Crystal record: Ta2WO6 (P42/mnm)

The starting structure is a guess, made by putting other elements into a known structure and scaling its cell.

Structure relaxed by r2SCAN in our DFT code. Relaxed separately: PBEsol (our DFT code) and the machine-learned potential PET-OMat-S.

Computing times, on virtual CPUs of a shared AMD EPYC server
Method | k-points | One run
r2SCAN (our DFT code) | 7×7×4 | 65 s on 1 CPU
r2SCAN (VASP) | 7×7×4 | not given
PBEsol (our DFT code) | 7×7×4 | 45 s on 1 CPU
TM (VASP) | 7×7×4 | not given
v2-sregTM (VASP) | 7×7×4 | not given
r2SCAN (our DFT code, second run) | 7×7×4 | 49 s on 1 CPU
HSE06 (our DFT code) | 7×7×4 | 43 s on 8 CPUs
PET-OMat-S | n/a | under 1 s on 1 CPU
One run is the wall time to compute the 18-atom cell from scratch, at fixed geometry with those k-points, plus any analysis of its bands, orbitals and charges, which differs between methods.

The density of states is a broadened average over interpolated bands, and can be 20% or more from the value at the Fermi level itself.

Tetragonal, P42/mnm (No. 136), with a = 4.951 Å, c = 8.469 Å
O 4f (0.301, 0.301, 0), 8j (0.282, 0.282, 0.336)
Ta 4e (0, 0, 0.317)
W 2a (0, 0, 0)

Property | Method and value
Formation energy (eV/atom) | r2SCAN gives −2.549, PBEsol gives −2.417
Volume per atom (Å³) | r2SCAN gives 11.53, PBEsol gives 11.44, PET-OMat-S gives 12.32
Bulk modulus (GPa) | PBEsol gives 275, PET-OMat-S gives 208
Density of states within 0.4 eV of E_F (states/eV per atom) | r2SCAN gives 0.29, PBEsol gives 0.35
Shear modulus (GPa) | PBEsol gives 116, PET-OMat-S gives 64
Highest phonon at Γ (cm⁻¹) | PBEsol gives 758, PET-OMat-S gives 689

It has no band gap in r2SCAN, and the states at the Fermi level are mainly W d and Ta d.

At 0 K, PBEsol finds no imaginary vibration at the zone centre.